Relaxed structures: NiAl(110) on HfO2(110) (polar orthorhombic hafnia structure)

The metal film is strained to fit the substrate, and the learned potential PET-MAD placed it. DFT then relaxed the substrate's upper half and the film's two nearest planes, with the rest of the film rigid.

The substrate's slab alone (12 Hf and 24 O atoms), relaxed in r2SCAN+rVV10:
36
Lattice="0 5.0449 0 -7.2482 0 0 0 0 28.4692" pbc="T T F"
O -2.454 1.201 5.5
O -6.848 3.395 5.515
O -2.361 3.814 5.671
Hf -4.039 0.007 5.947
O -5.944 0.827 6.04
Hf -0.706 4.971 5.973
O -4.441 3.233 6.796
Hf -6.286 2.542 7.247
Hf -2.484 2.509 7.228
O -0.796 1.267 7.596
O -3.631 0.718 7.706
O -0.757 3.81 7.702
O -5.897 1.255 9.059
O -3.083 3.217 9.101
O -5.811 3.787 9.154
Hf -0.362 0.016 9.394
Hf -4.152 5.023 9.566
O -2.184 0.693 9.977
O -0.677 3.215 10.413
Hf -5.964 2.501 10.815
Hf -2.507 2.54 10.987
O -4.307 1.265 11.227
O -7.035 0.695 11.28
O -4.221 3.778 11.321
O -2.113 1.29 12.679
O -6.484 3.242 12.676
O -2.074 3.791 12.784
Hf -3.831 0.022 13.134
Hf -0.384 5.033 13.153
O -5.676 0.713 13.584
O -4.173 3.352 14.342
Hf -6.078 2.53 14.434
Hf -2.164 2.451 14.407
O -0.508 1.293 14.709
O -3.27 0.875 14.865
O -0.415 3.726 14.882

The strained film alone (12 Al and 12 Ni atoms), relaxed in r2SCAN+rVV10:
24
Lattice="0 5.0449 0 -7.2482 0 0 0 0 28.4692" pbc="T T F"
Al -5.288 0.538 17.21
Al -2.872 2.219 17.21
Al -0.456 3.901 17.21
Ni -0.456 1.378 17.366
Ni -5.288 3.06 17.366
Ni -2.872 4.742 17.366
Al -1.664 0.538 19.236
Al -6.496 2.219 19.236
Al -4.08 3.901 19.236
Ni -4.08 1.379 19.265
Ni -1.664 3.06 19.265
Ni -6.496 4.742 19.265
Al -5.288 0.538 21.213
Ni -0.455 1.379 21.213
Al -2.871 2.22 21.213
Ni -5.288 3.06 21.213
Al -0.455 3.901 21.213
Ni -2.871 4.742 21.213
Al -1.663 0.538 23.233
Ni -4.079 1.379 23.233
Al -6.496 2.22 23.233
Ni -1.663 3.06 23.233
Al -4.08 3.901 23.233
Ni -6.496 4.742 23.233
